Relaxed structures from a DFT study of Nb(CH3) adsorbed on Si-terminated NbSi2(10-12)

They can include metastable forms and reference structures, such as a clean host or a free molecule. Learned potentials proposed many of the starting structures, and made any amorphous part.

A slab (CH3Nb28Si60), relaxed in rev-vdW-DF2 with the first 45 atoms held:
92
Lattice="14.3393 0 0 -4.658 10.7008 0 0 0 25" pbc="T T F"
Si 10.837 1.617 6
Si 6.56 2.243 6.037
Si -0.275 5.184 6
Si 9.787 5.81 6.037
Si 2.952 8.751 6
Si -1.325 9.377 6.037
Si 13.782 0.504 6.487
Si 2.67 4.071 6.487
Si 5.897 7.638 6.487
Nb 8.364 0.541 6.881
Si 4.105 1.081 6.863
Nb 11.592 4.108 6.881
Si 7.332 4.648 6.863
Nb 0.479 7.674 6.881
Si 10.559 8.215 6.863
Nb 0.284 2.986 7.313
Nb 3.511 6.553 7.313
Nb 6.738 10.12 7.313
Nb 1.702 0.082 7.744
Nb 4.929 3.648 7.744
Nb 8.156 7.215 7.744
Si 9.119 3.031 7.763
Si -1.993 6.598 7.763
Si 1.234 10.165 7.763
Si 12.238 1.901 8.138
Si 1.126 5.468 8.138
Si 4.353 9.035 8.138
Si 6.803 2.023 8.588
Si 2.526 2.649 8.626
Si 10.03 5.59 8.588
Si 5.753 6.216 8.626
Si -1.082 9.157 8.588
Si 8.981 9.783 8.626
Si 9.748 0.911 9.076
Si -1.364 4.478 9.076
Si 1.863 8.045 9.076
Nb 4.331 0.947 9.47
Si 0.071 1.487 9.451
Nb 7.558 4.514 9.47
Si 3.298 5.054 9.451
Nb 10.785 8.081 9.47
Si 6.525 8.621 9.451
Nb 10.589 3.393 9.901
Nb -0.523 6.96 9.901
Nb 2.704 10.526 9.901
Nb 12.009 0.467 10.302
Si 5.078 3.423 10.323
Nb 0.888 4.061 10.322
Si 8.317 6.986 10.32
Nb 4.121 7.639 10.325
Si -2.796 10.553 10.319
Si 8.205 2.289 10.705
Si 11.447 5.869 10.734
Si 0.339 9.432 10.719
Si 12.841 3.067 11.185
Si 1.724 6.64 11.181
Si 9.191 9.549 11.234
Si 4.941 10.172 11.175
Si 2.727 2.432 11.266
Si 5.948 5.997 11.263
Si 5.709 1.321 11.706
Si 8.948 4.885 11.708
Si -2.185 8.451 11.718
Nb 0.309 1.379 12.03
Si 10.396 1.876 11.974
Nb 3.534 4.95 12.045
Nb 6.777 8.519 12.036
Si -0.671 5.475 12.219
Si 2.581 9.045 12.257
Nb 3.361 0.2 12.407
Nb 6.587 3.767 12.422
Nb 9.803 7.332 12.412
Si 12.228 0.324 12.94
Nb 7.992 0.917 12.9
Si 1.136 3.843 12.949
Nb 11.174 4.398 12.887
Nb 0.068 8.02 12.875
Si 4.389 7.437 12.955
Si 4.212 2.642 13.219
Si 7.428 6.211 13.208
Si -3.708 9.783 13.197
Si 12.928 2.639 13.617
Si 1.758 6.238 13.589
Si -2.211 6.848 13.615
Si 5.16 9.938 13.603
Si 1.027 10.437 13.607
Si 8.798 3.295 13.705
Nb 10.626 1.717 14.558
C 11.015 1.479 16.68
H 11.719 0.645 16.851
H 10.046 1.22 17.148
H 11.412 2.384 17.166

A slab (CH3Nb28Si60), relaxed in rev-vdW-DF2 with the first 45 atoms held:
92
Lattice="14.3393 0 0 -4.658 10.7008 0 0 0 25" pbc="T T F"
Si 10.837 1.617 6
Si 6.56 2.243 6.037
Si -0.275 5.184 6
Si 9.787 5.81 6.037
Si 2.952 8.751 6
Si -1.325 9.377 6.037
Si 13.782 0.504 6.487
Si 2.67 4.071 6.487
Si 5.897 7.638 6.487
Nb 8.364 0.541 6.881
Si 4.105 1.081 6.863
Nb 11.592 4.108 6.881
Si 7.332 4.648 6.863
Nb 0.479 7.674 6.881
Si 10.559 8.215 6.863
Nb 0.284 2.986 7.313
Nb 3.511 6.553 7.313
Nb 6.738 10.12 7.313
Nb 1.702 0.082 7.744
Nb 4.929 3.648 7.744
Nb 8.156 7.215 7.744
Si 9.119 3.031 7.763
Si -1.993 6.598 7.763
Si 1.234 10.165 7.763
Si 12.238 1.901 8.138
Si 1.126 5.468 8.138
Si 4.353 9.035 8.138
Si 6.803 2.023 8.588
Si 2.526 2.649 8.626
Si 10.03 5.59 8.588
Si 5.753 6.216 8.626
Si -1.082 9.157 8.588
Si 8.981 9.783 8.626
Si 9.748 0.911 9.076
Si -1.364 4.478 9.076
Si 1.863 8.045 9.076
Nb 4.331 0.947 9.47
Si 0.071 1.487 9.451
Nb 7.558 4.514 9.47
Si 3.298 5.054 9.451
Nb 10.785 8.081 9.47
Si 6.525 8.621 9.451
Nb 10.589 3.393 9.901
Nb -0.523 6.96 9.901
Nb 2.704 10.526 9.901
Si 5.093 3.424 10.318
Si 8.291 6.984 10.321
Nb 4.107 7.624 10.314
Si -2.797 10.574 10.323
Nb 12.026 0.539 10.443
Nb 0.891 4.07 10.432
Si 8.177 2.302 10.698
Si 11.374 5.876 10.741
Si 0.336 9.438 10.727
Si 2.833 2.416 11.111
Si 9.267 9.54 11.109
Si 12.84 3.072 11.202
Si 5.973 5.994 11.228
Si 1.739 6.664 11.201
Si 4.973 10.219 11.21
Si -2.144 8.481 11.633
Si 5.708 1.302 11.68
Si 8.916 4.912 11.713
Nb 0.326 1.339 12.018
Nb 3.587 4.944 12.02
Nb 6.746 8.46 12.032
Si 10.278 1.914 12.117
Si -0.828 5.71 12.061
Si 2.573 9.019 12.233
Nb 3.325 0.233 12.434
Nb 6.567 3.762 12.407
Nb 9.755 7.373 12.437
Nb 7.93 0.885 12.871
Nb 11.16 4.463 12.944
Nb 0.052 8.022 12.893
Si 4.418 7.296 12.959
Si 1.879 3.232 13.174
Si 7.365 6.153 13.247
Si 12.324 1.688 13.342
Si 4.254 2.628 13.298
Si -3.63 9.773 13.293
Si 8.274 10.144 13.268
Si 1.422 5.702 13.41
Si 8.847 3.304 13.614
Nb -0.625 3.815 13.612
Si 4.838 9.65 13.569
Si 1.003 10.433 13.598
Si -2.329 7.138 13.673
C 12.229 4.344 15.234
H 11.144 4.265 15.445
H -1.74 5.259 15.723
H 12.649 3.45 15.76

A slab (CH3Nb28Si60), relaxed in rev-vdW-DF2 with the first 45 atoms held:
92
Lattice="14.3393 0 0 -4.658 10.7008 0 0 0 25" pbc="T T F"
Si 10.837 1.617 6
Si 6.56 2.243 6.037
Si -0.275 5.184 6
Si 9.787 5.81 6.037
Si 2.952 8.751 6
Si -1.325 9.377 6.037
Si 13.782 0.504 6.487
Si 2.67 4.071 6.487
Si 5.897 7.638 6.487
Nb 8.364 0.541 6.881
Si 4.105 1.081 6.863
Nb 11.592 4.108 6.881
Si 7.332 4.648 6.863
Nb 0.479 7.674 6.881
Si 10.559 8.215 6.863
Nb 0.284 2.986 7.313
Nb 3.511 6.553 7.313
Nb 6.738 10.12 7.313
Nb 1.702 0.082 7.744
Nb 4.929 3.648 7.744
Nb 8.156 7.215 7.744
Si 9.119 3.031 7.763
Si -1.993 6.598 7.763
Si 1.234 10.165 7.763
Si 12.238 1.901 8.138
Si 1.126 5.468 8.138
Si 4.353 9.035 8.138
Si 6.803 2.023 8.588
Si 2.526 2.649 8.626
Si 10.03 5.59 8.588
Si 5.753 6.216 8.626
Si -1.082 9.157 8.588
Si 8.981 9.783 8.626
Si 9.748 0.911 9.076
Si -1.364 4.478 9.076
Si 1.863 8.045 9.076
Nb 4.331 0.947 9.47
Si 0.071 1.487 9.451
Nb 7.558 4.514 9.47
Si 3.298 5.054 9.451
Nb 10.785 8.081 9.47
Si 6.525 8.621 9.451
Nb 10.589 3.393 9.901
Nb -0.523 6.96 9.901
Nb 2.704 10.526 9.901
Nb 12.008 0.514 10.331
Si 5.084 3.424 10.326
Nb 0.898 4.035 10.291
Si 8.303 6.987 10.32
Nb 4.115 7.632 10.323
Si -2.794 10.555 10.315
Si 8.227 2.3 10.718
Si 11.429 5.861 10.716
Si 0.339 9.438 10.726
Si 2.732 2.423 11.235
Si 12.83 3.045 11.177
Si 1.73 6.652 11.213
Si 4.952 10.218 11.182
Si 5.948 5.997 11.262
Si 9.166 9.56 11.254
Si 5.7 1.325 11.718
Si 8.956 4.889 11.715
Si -2.167 8.457 11.71
Nb 0.32 1.367 12.025
Si -0.7 5.434 11.971
Nb 6.76 8.522 12.042
Nb 3.529 4.95 12.05
Si 10.47 1.903 12.248
Si 2.562 9.04 12.225
Nb 3.347 0.204 12.405
Nb 6.602 3.771 12.411
Nb 9.807 7.333 12.417
Nb 7.955 0.894 12.876
Si 1.072 3.846 12.926
Nb 11.288 4.496 12.902
Nb 0.063 7.998 12.884
Si 12.288 0.337 12.965
Si 4.378 7.396 12.952
Si 4.169 2.651 13.199
Si 7.428 6.214 13.207
Si -3.696 9.774 13.198
Si 8.948 3.296 13.607
Si 4.977 9.799 13.584
Si 1.021 10.419 13.611
Si 1.747 6.169 13.657
Si -2.321 6.958 13.72
Si -1.179 2.761 13.774
Nb -0.617 5.229 14.442
C -0.701 2.761 15.664
H 0.233 2.207 15.84
H 12.816 2.311 16.24
H -0.556 3.765 16.17

A slab (CH3Nb28Si60), relaxed in rev-vdW-DF2 with the first 45 atoms held:
92
Lattice="14.3393 0 0 -4.658 10.7008 0 0 0 25" pbc="T T F"
Si 10.837 1.617 6
Si 6.56 2.243 6.037
Si -0.275 5.184 6
Si 9.787 5.81 6.037
Si 2.952 8.751 6
Si -1.325 9.377 6.037
Si 13.782 0.504 6.487
Si 2.67 4.071 6.487
Si 5.897 7.638 6.487
Nb 8.364 0.541 6.881
Si 4.105 1.081 6.863
Nb 11.592 4.108 6.881
Si 7.332 4.648 6.863
Nb 0.479 7.674 6.881
Si 10.559 8.215 6.863
Nb 0.284 2.986 7.313
Nb 3.511 6.553 7.313
Nb 6.738 10.12 7.313
Nb 1.702 0.082 7.744
Nb 4.929 3.648 7.744
Nb 8.156 7.215 7.744
Si 9.119 3.031 7.763
Si -1.993 6.598 7.763
Si 1.234 10.165 7.763
Si 12.238 1.901 8.138
Si 1.126 5.468 8.138
Si 4.353 9.035 8.138
Si 6.803 2.023 8.588
Si 2.526 2.649 8.626
Si 10.03 5.59 8.588
Si 5.753 6.216 8.626
Si -1.082 9.157 8.588
Si 8.981 9.783 8.626
Si 9.748 0.911 9.076
Si -1.364 4.478 9.076
Si 1.863 8.045 9.076
Nb 4.331 0.947 9.47
Si 0.071 1.487 9.451
Nb 7.558 4.514 9.47
Si 3.298 5.054 9.451
Nb 10.785 8.081 9.47
Si 6.525 8.621 9.451
Nb 10.589 3.393 9.901
Nb -0.523 6.96 9.901
Nb 2.704 10.526 9.901
Nb 12.001 0.493 10.307
Si 5.081 3.418 10.311
Nb 0.882 4.059 10.304
Si 8.336 7.02 10.338
Nb 4.116 7.617 10.324
Si -2.8 10.556 10.326
Si 8.234 2.281 10.705
Si 11.448 5.863 10.719
Si 0.336 9.432 10.703
Si 6.002 5.998 11.094
Si 12.825 3.071 11.174
Si 1.728 6.604 11.164
Si 4.96 10.173 11.187
Si 2.725 2.447 11.268
Si 9.134 9.561 11.265
Si 8.957 4.913 11.598
Si 5.712 1.322 11.698
Si -2.149 8.423 11.702
Nb 0.303 1.407 12.044
Nb 3.594 4.95 12.071
Nb 6.738 8.456 12.065
Si 10.463 1.906 12.209
Si -0.642 5.436 12.191
Si 2.51 9.058 12.162
Nb 3.383 0.207 12.391
Nb 6.606 3.757 12.387
Nb 9.841 7.349 12.45
Nb 7.962 0.854 12.845
Si 12.237 0.198 12.947
Si 1.205 3.831 12.943
Nb 11.16 4.463 12.904
Nb 0.089 8.011 12.86
Si 4.279 7.443 12.985
Si -3.601 9.852 13.084
Si 4.224 2.61 13.221
Si 6.171 6.058 13.474
Si 12.791 2.584 13.568
Si 1.795 6.247 13.582
Si -2.111 6.798 13.612
Si 4.908 9.742 13.606
Si 1.045 10.426 13.619
Si 8.866 3.094 13.728
Nb 8.583 5.598 14.053
C 9.13 7.59 14.896
H 9.023 8.68 14.964
H 8.12 7.262 15.306
H 9.919 7.285 15.611

A slab (CH3Nb28Si60), relaxed in rev-vdW-DF2 with the first 45 atoms held:
92
Lattice="14.3393 0 0 -4.658 10.7008 0 0 0 25" pbc="T T F"
Si 10.837 1.617 6
Si 6.56 2.243 6.037
Si -0.275 5.184 6
Si 9.787 5.81 6.037
Si 2.952 8.751 6
Si -1.325 9.377 6.037
Si 13.782 0.504 6.487
Si 2.67 4.071 6.487
Si 5.897 7.638 6.487
Nb 8.364 0.541 6.881
Si 4.105 1.081 6.863
Nb 11.592 4.108 6.881
Si 7.332 4.648 6.863
Nb 0.479 7.674 6.881
Si 10.559 8.215 6.863
Nb 0.284 2.986 7.313
Nb 3.511 6.553 7.313
Nb 6.738 10.12 7.313
Nb 1.702 0.082 7.744
Nb 4.929 3.648 7.744
Nb 8.156 7.215 7.744
Si 9.119 3.031 7.763
Si -1.993 6.598 7.763
Si 1.234 10.165 7.763
Si 12.238 1.901 8.138
Si 1.126 5.468 8.138
Si 4.353 9.035 8.138
Si 6.803 2.023 8.588
Si 2.526 2.649 8.626
Si 10.03 5.59 8.588
Si 5.753 6.216 8.626
Si -1.082 9.157 8.588
Si 8.981 9.783 8.626
Si 9.748 0.911 9.076
Si -1.364 4.478 9.076
Si 1.863 8.045 9.076
Nb 4.331 0.947 9.47
Si 0.071 1.487 9.451
Nb 7.558 4.514 9.47
Si 3.298 5.054 9.451
Nb 10.785 8.081 9.47
Si 6.525 8.621 9.451
Nb 10.589 3.393 9.901
Nb -0.523 6.96 9.901
Nb 2.704 10.526 9.901
Nb 12.001 0.497 10.322
Si 5.095 3.429 10.31
Nb 0.896 4.077 10.329
Si 8.31 6.988 10.318
Nb 4.121 7.61 10.311
Si -2.81 10.555 10.315
Si 8.23 2.31 10.723
Si 11.449 5.869 10.714
Si 0.318 9.424 10.74
Si 12.839 3.076 11.187
Si 5.97 5.99 11.23
Si 1.707 6.625 11.18
Si 9.177 9.566 11.25
Si 4.957 10.201 11.183
Si 2.72 2.435 11.256
Si 5.738 1.338 11.655
Si 8.931 4.889 11.715
Si -2.146 8.462 11.709
Nb 0.31 1.385 12.049
Nb 3.563 4.95 12.017
Nb 6.753 8.512 12.044
Si 2.521 9.002 11.986
Si 10.451 1.906 12.216
Si -0.634 5.458 12.258
Nb 3.351 0.216 12.411
Nb 6.584 3.773 12.406
Nb 9.824 7.339 12.394
Nb 7.953 0.858 12.869
Nb 11.181 4.455 12.873
Si 12.256 0.241 12.956
Si 1.157 3.849 12.966
Si 4.304 7.435 12.985
Nb 0.157 8.095 13.025
Si 4.23 2.638 13.19
Si 7.41 6.216 13.199
Si -3.685 9.77 13.204
Si 12.801 2.614 13.59
Si 8.91 3.288 13.61
Si 1.996 6.276 13.583
Si -2.222 6.846 13.567
Si 5.01 9.787 13.619
Si 0.917 10.681 13.678
Nb 2.479 8.818 14.475
H -0.445 8.023 15.307
C 0.596 8.316 15.599
H 0.934 7.476 16.235
H 0.449 9.227 16.209
